Relaxed structures: I4/mmm ZrH2(101) on Fdd2 Ba3P4(010)

14 cells of ZrH2(101) on 3 of Ba3P4(010), with [2-1-2] along [103]; the film is strained by +1.0% and −2.1% in the plane and +0.7% along its normal. The learned potential PET-MAD placed the film on the substrate, for up to three pairs of terminations. DFT then relaxed up to 6 Å on each side of the interface, with the rest of the substrate held and the rest of the film rigid, and the same atoms of each slab alone.

The interface (45 Ba, 112 H, 60 P and 56 Zr atoms), relaxed in r2SCAN+rVV10:
273
Lattice="-9.2758 -7.4118 0 9.2758 -7.4118 0 0 0 46.08" pbc="T T F"
Ba -4.43 -10.944 6.698
Ba 1.754 -10.944 6.698
Ba -1.338 -3.532 6.698
P -1.358 -9.756 6.766
P 4.825 -9.756 6.766
P 1.734 -2.344 6.766
P -6.206 -6.281 8.042
P -0.022 -6.281 8.042
P 6.161 -6.281 8.042
P -6.222 -8.578 8.097
P -0.038 -8.578 8.097
P 6.146 -8.578 8.097
Ba -3.05 -7.55 8.328
Ba 3.134 -7.55 8.328
Ba 0.042 -0.138 8.328
P 1.713 -12.536 9.441
P -1.379 -5.125 9.441
P 4.805 -5.125 9.441
Ba -1.422 -11.255 9.641
Ba -4.513 -3.843 9.641
Ba 1.67 -3.843 9.641
Ba -6.131 -7.476 11.194
Ba 0.053 -7.476 11.194
Ba 6.237 -7.476 11.194
P -2.956 -8.862 11.299
P 3.228 -8.862 11.299
P 0.136 -1.451 11.299
P -1.584 -9.964 12.648
P 4.6 -9.964 12.648
P 1.508 -2.552 12.648
Ba -4.635 -11.118 12.705
Ba 1.549 -11.118 12.705
Ba -1.543 -3.706 12.705
P -1.584 -12.271 12.761
P -4.676 -4.859 12.761
P 1.508 -4.859 12.761
P -6.054 -5.977 14.098
P 0.13 -5.977 14.098
P 6.314 -5.977 14.098
Ba 0.053 -14.746 14.182
Ba -3.039 -7.334 14.182
Ba 3.145 -7.334 14.182
Ba -1.493 -11.04 15.782
Ba 4.691 -11.04 15.782
Ba 1.599 -3.628 15.782
P -4.508 -9.683 15.866
P 1.676 -9.683 15.866
P -1.416 -2.271 15.866
P -3.13 -8.565 17.203
P 3.054 -8.565 17.203
P -0.038 -1.153 17.203
P -0.038 -13.67 17.316
Ba -6.181 -7.412 17.259
Ba 0.003 -7.412 17.259
Ba 6.187 -7.412 17.259
P -3.13 -6.258 17.316
P 3.054 -6.258 17.316
P -1.416 -12.553 18.652
Ba 1.599 -11.195 18.737
P -4.508 -5.141 18.652
P 1.676 -5.141 18.652
Ba -1.493 -3.784 18.737
Ba 4.691 -3.784 18.737
Ba -3.039 -7.49 20.336
Ba 3.145 -7.49 20.336
Ba 0.053 -0.078 20.336
P -6.054 -8.847 20.421
P 0.13 -8.847 20.421
P 6.314 -8.847 20.421
Ba -1.543 -11.118 21.813
P -4.676 -9.964 21.757
P 1.508 -9.964 21.757
Ba -4.635 -3.706 21.813
Ba 1.549 -3.706 21.813
P -1.584 -2.552 21.757
P 1.508 -12.271 21.87
P -1.584 -4.859 21.87
P 4.6 -4.859 21.87
P 0.103 -13.407 23.19
Ba -6.068 -7.308 23.232
P -2.973 -5.974 23.221
P 3.253 -5.974 23.249
Ba 0.056 -7.304 23.342
Ba 6.262 -7.284 23.291
P 1.65 -2.249 24.641
P 4.699 -9.544 24.734
Ba 1.574 -11.149 24.816
Ba -4.498 -11.065 24.882
P -1.442 -9.648 24.89
Ba -1.597 -3.664 24.878
P -6.2 -8.755 26.126
P 0.149 -8.744 26.186
Ba 2.995 -7.432 26.323
Ba -0.109 -0.212 26.279
P 5.952 -8.683 26.401
P -6.249 -6.577 26.366
Ba -3.001 -7.443 26.715
P -0.097 -6.59 26.723
P 6.121 -6.449 26.785
Ba -4.835 -3.936 27.242
Ba 1.553 -3.917 27.234
Ba -1.185 -11.35 27.426
P 1.628 -13.095 27.86
P 4.607 -5.21 27.928
P -1.78 -4.321 28.079
H 8.028 -7.905 29.172
H 2.674 -10.014 29.32
H -3.959 -8.936 29.269
H 1.412 -6.91 29.342
H -2.04 -6.559 29.402
H -5.2 -5.711 29.413
H -2.519 -12.09 29.541
H -0.713 -9.569 29.513
H -7.24 -8.475 29.47
H 4.617 -7.492 29.455
H 3.177 -4.07 29.522
H 0.215 -3.643 29.486
H -3.462 -3.057 29.535
H 0.559 -12.524 29.76
Zr -0.204 -5.687 29.876
Zr 6.474 -6.689 29.965
Zr -1.491 -2.45 29.999
Zr -4.189 -10.906 30.096
Zr -8.763 -7.139 30.063
Zr 3.15 -6.127 30.118
Zr -3.412 -5.072 30.149
Zr 2.438 -11.927 30.202
Zr 1.114 -8.797 30.18
Zr -5.432 -7.704 30.165
Zr 4.373 -9.311 30.305
Zr -2.262 -8.331 30.317
Zr 1.787 -2.902 30.403
Zr -0.911 -11.434 30.5
H 6.3 -8.595 30.789
H -0.381 -7.547 30.826
H -1.048 -13.432 30.901
H 4.303 -11.277 30.935
H -5.607 -9.619 30.881
H 2.903 -8.017 30.896
H -3.668 -6.977 30.926
H -6.958 -6.466 30.875
H 4.986 -5.432 30.869
H 1.606 -4.92 30.873
H -1.583 -4.371 30.867
H 0.251 -1.631 30.866
H 0.967 -10.694 30.956
H -2.45 -10.216 30.995
H 6.593 -6.661 32.14
H -0.022 -5.579 32.143
H -1.347 -2.389 32.146
H -4.023 -10.875 32.218
H 1.289 -8.726 32.228
H -5.33 -7.671 32.219
H -8.644 -7.148 32.198
H 3.29 -6.089 32.205
H -3.313 -5.021 32.238
H 2.63 -11.914 32.289
H 4.624 -9.269 32.296
H -2.024 -8.21 32.315
H 1.977 -2.918 32.369
H -0.682 -11.393 32.453
Zr 6.451 -8.567 32.944
Zr 5.128 -5.398 32.941
Zr -1.475 -4.313 32.921
Zr -0.883 -13.369 32.999
Zr 4.451 -11.213 33.005
Zr 1.153 -10.654 33.026
Zr -5.476 -9.615 32.992
Zr 3.123 -8.01 32.984
Zr -0.192 -7.469 32.964
Zr -3.516 -6.952 32.997
Zr -6.834 -6.439 32.983
Zr 1.776 -4.876 32.981
Zr 0.455 -1.663 32.983
Zr -2.223 -10.154 33.054
H 0.965 -12.607 33.688
H -2.346 -12.101 33.702
H 2.984 -9.943 33.7
H -0.351 -9.405 33.698
H -3.68 -8.873 33.7
H -6.972 -8.369 33.686
H 8.248 -7.866 33.676
H 4.969 -7.319 33.669
H 1.634 -6.789 33.678
H -1.669 -6.229 33.67
H -4.999 -5.724 33.687
H 3.637 -4.149 33.677
H 0.321 -3.601 33.687
H -2.968 -3.081 33.672
H -0.605 -13.255 35.059
H 1.383 -10.608 35.059
H -1.93 -10.079 35.059
H -5.243 -9.549 35.059
H 6.683 -8.491 35.059
H 3.37 -7.961 35.059
H 0.058 -7.432 35.059
H -3.255 -6.902 35.059
H -6.568 -6.373 35.059
H 5.358 -5.314 35.059
H 2.045 -4.785 35.059
H -1.268 -4.255 35.059
H -4.58 -3.726 35.059
H 0.72 -1.608 35.059
Zr 1.214 -12.538 35.755
Zr -2.098 -12.009 35.755
Zr 3.202 -9.891 35.755
Zr -0.111 -9.362 35.755
Zr -3.423 -8.832 35.755
Zr -6.736 -8.303 35.755
Zr 8.502 -7.773 35.755
Zr 5.19 -7.244 35.755
Zr 1.877 -6.714 35.755
Zr -1.436 -6.185 35.755
Zr -4.749 -5.656 35.755
Zr 3.865 -4.067 35.755
Zr 0.552 -3.538 35.755
Zr -2.761 -3.009 35.755
H 3.044 -11.815 36.524
H -0.269 -11.286 36.524
H -3.582 -10.756 36.524
H 5.031 -9.168 36.524
H 1.719 -8.639 36.524
H -1.594 -8.109 36.524
H -4.907 -7.58 36.524
H -8.22 -7.051 36.524
H 7.019 -6.521 36.524
H 3.706 -5.992 36.524
H 0.393 -5.462 36.524
H -2.919 -4.933 36.524
H 2.381 -2.815 36.524
H -0.932 -2.286 36.524
H 1.449 -12.448 37.882
H -1.864 -11.919 37.882
H 3.436 -9.801 37.882
H 0.124 -9.272 37.882
H -3.189 -8.742 37.882
H -6.502 -8.213 37.882
H 8.737 -7.683 37.882
H 5.424 -7.154 37.882
H 2.111 -6.624 37.882
H -1.202 -6.095 37.882
H -4.514 -5.566 37.882
H 4.099 -3.977 37.882
H 0.786 -3.448 37.882
H -2.527 -2.918 37.882
Zr 3.281 -11.73 38.559
Zr -0.032 -11.201 38.559
Zr -3.344 -10.671 38.559
Zr 5.269 -9.083 38.559
Zr 1.956 -8.554 38.559
Zr -1.357 -8.024 38.559
Zr -4.669 -7.495 38.559
Zr -7.982 -6.965 38.559
Zr 7.256 -6.436 38.559
Zr 3.944 -5.907 38.559
Zr 0.631 -5.377 38.559
Zr -2.682 -4.848 38.559
Zr 2.619 -2.73 38.559
Zr -0.694 -2.201 38.559
H -0.227 -13.141 39.427
H 1.761 -10.494 39.427
H -1.552 -9.965 39.427
H -4.865 -9.435 39.427
H 7.061 -8.376 39.427
H 3.748 -7.847 39.427
H 0.436 -7.318 39.427
H -2.877 -6.788 39.427
H -6.19 -6.259 39.427
H 5.736 -5.2 39.427
H 2.423 -4.671 39.427
H -0.889 -4.141 39.427
H -4.202 -3.612 39.427
H 1.098 -1.494 39.427

The strained slab of I4/mmm ZrH2(101) alone (112 H and 56 Zr atoms), relaxed in r2SCAN+rVV10:
168
Lattice="-9.2758 -7.4118 0 9.2758 -7.4118 0 0 0 24" pbc="T T F"
H 0.423 -12.654 6.98
H -2.889 -12.124 6.98
H 2.411 -10.007 6.98
H -0.902 -9.477 6.98
H -4.215 -8.948 6.981
H -7.527 -8.418 6.98
H 7.712 -7.889 6.98
H 4.399 -7.36 6.98
H 1.086 -6.83 6.981
H -2.227 -6.301 6.981
H -5.54 -5.771 6.981
H 3.073 -4.183 6.98
H -0.239 -3.654 6.981
H -3.552 -3.124 6.98
Zr 0.222 -14.596 7.844
Zr 2.21 -11.949 7.844
Zr -1.103 -11.419 7.844
Zr -4.416 -10.89 7.844
Zr 4.198 -9.302 7.844
Zr 0.885 -8.773 7.844
Zr -2.428 -8.243 7.844
Zr -5.741 -7.714 7.844
Zr 6.185 -6.655 7.843
Zr 2.873 -6.125 7.844
Zr -0.44 -5.596 7.844
Zr -3.753 -5.066 7.844
Zr 1.547 -2.949 7.844
Zr -1.765 -2.419 7.844
H -1.255 -13.353 8.494
H 4.046 -11.236 8.494
H 0.733 -10.706 8.494
H -2.58 -10.177 8.494
H -5.893 -9.648 8.494
H 6.033 -8.588 8.494
H 2.721 -8.059 8.494
H -0.592 -7.53 8.494
H -3.905 -7 8.494
H -7.218 -6.471 8.494
H 4.708 -5.412 8.494
H 1.395 -4.883 8.494
H -1.917 -4.353 8.494
H 0.07 -1.706 8.494
H 2.466 -11.926 9.857
H -0.847 -11.397 9.857
H -4.16 -10.868 9.857
H 4.453 -9.279 9.857
H 1.14 -8.75 9.857
H -2.172 -8.22 9.857
H -5.485 -7.691 9.857
H -8.798 -7.162 9.857
H 6.441 -6.632 9.857
H 3.128 -6.103 9.857
H -0.185 -5.573 9.857
H -3.497 -5.044 9.857
H 1.803 -2.926 9.857
H -1.51 -2.397 9.857
Zr -0.988 -13.329 10.611
Zr 4.313 -11.212 10.611
Zr 1 -10.682 10.611
Zr -2.313 -10.153 10.61
Zr -5.625 -9.623 10.61
Zr 6.3 -8.564 10.611
Zr 2.987 -8.035 10.611
Zr -0.325 -7.505 10.61
Zr -3.638 -6.976 10.611
Zr -6.951 -6.447 10.611
Zr 4.975 -5.388 10.61
Zr 1.662 -4.859 10.61
Zr -1.65 -4.329 10.611
Zr 0.337 -1.682 10.611
H 0.844 -12.613 11.309
H -2.469 -12.083 11.309
H 2.832 -9.966 11.309
H -0.481 -9.436 11.309
H -3.794 -8.907 11.309
H -7.107 -8.377 11.309
H 8.132 -7.848 11.309
H 4.819 -7.318 11.309
H 1.506 -6.789 11.309
H -1.806 -6.26 11.309
H -5.119 -5.73 11.309
H 3.494 -4.142 11.309
H 0.182 -3.613 11.309
H -3.131 -3.083 11.309
H -0.712 -13.283 12.675
H 1.276 -10.636 12.675
H -2.037 -10.106 12.675
H -5.35 -9.577 12.675
H 6.576 -8.518 12.675
H 3.263 -7.989 12.675
H -0.049 -7.459 12.675
H -3.362 -6.93 12.675
H -6.675 -6.4 12.675
H 5.251 -5.342 12.675
H 1.938 -4.812 12.675
H -1.375 -4.283 12.675
H -4.687 -3.753 12.675
H 0.613 -1.636 12.675
Zr 1.107 -12.566 13.371
Zr -2.205 -12.036 13.371
Zr 3.095 -9.919 13.371
Zr -0.218 -9.389 13.371
Zr -3.53 -8.86 13.371
Zr -6.843 -8.33 13.371
Zr 8.395 -7.801 13.371
Zr 5.083 -7.271 13.371
Zr 1.77 -6.742 13.371
Zr -1.543 -6.213 13.371
Zr -4.856 -5.683 13.371
Zr 3.758 -4.095 13.371
Zr 0.445 -3.566 13.371
Zr -2.868 -3.036 13.371
H 2.937 -11.843 14.14
H -0.376 -11.313 14.14
H -3.689 -10.784 14.14
H 4.924 -9.196 14.14
H 1.611 -8.666 14.14
H -1.701 -8.137 14.14
H -5.014 -7.607 14.14
H -8.327 -7.078 14.14
H 6.912 -6.549 14.14
H 3.599 -6.019 14.14
H 0.286 -5.49 14.14
H -3.026 -4.96 14.14
H 2.274 -2.843 14.14
H -1.039 -2.313 14.14
H 1.342 -12.476 15.498
H -1.971 -11.946 15.498
H 3.329 -9.829 15.498
H 0.017 -9.299 15.498
H -3.296 -8.77 15.498
H -6.609 -8.24 15.498
H 8.63 -7.711 15.498
H 5.317 -7.181 15.498
H 2.004 -6.652 15.498
H -1.309 -6.123 15.498
H -4.621 -5.593 15.498
H 3.992 -4.005 15.498
H 0.679 -3.475 15.498
H -2.634 -2.946 15.498
Zr 3.174 -11.758 16.175
Zr -0.139 -11.228 16.175
Zr -3.451 -10.699 16.175
Zr 5.162 -9.111 16.175
Zr 1.849 -8.581 16.175
Zr -1.464 -8.052 16.175
Zr -4.776 -7.522 16.175
Zr -8.089 -6.993 16.175
Zr 7.149 -6.464 16.175
Zr 3.837 -5.934 16.175
Zr 0.524 -5.405 16.175
Zr -2.789 -4.875 16.175
Zr 2.512 -2.758 16.175
Zr -0.801 -2.228 16.175
H -0.334 -13.169 17.043
H 1.654 -10.522 17.043
H -1.659 -9.992 17.043
H -4.972 -9.463 17.043
H 6.954 -8.404 17.043
H 3.641 -7.875 17.043
H 0.329 -7.345 17.043
H -2.984 -6.816 17.043
H -6.297 -6.286 17.043
H 5.629 -5.228 17.043
H 2.316 -4.698 17.043
H -0.997 -4.169 17.043
H -4.309 -3.639 17.043
H 0.991 -1.522 17.043
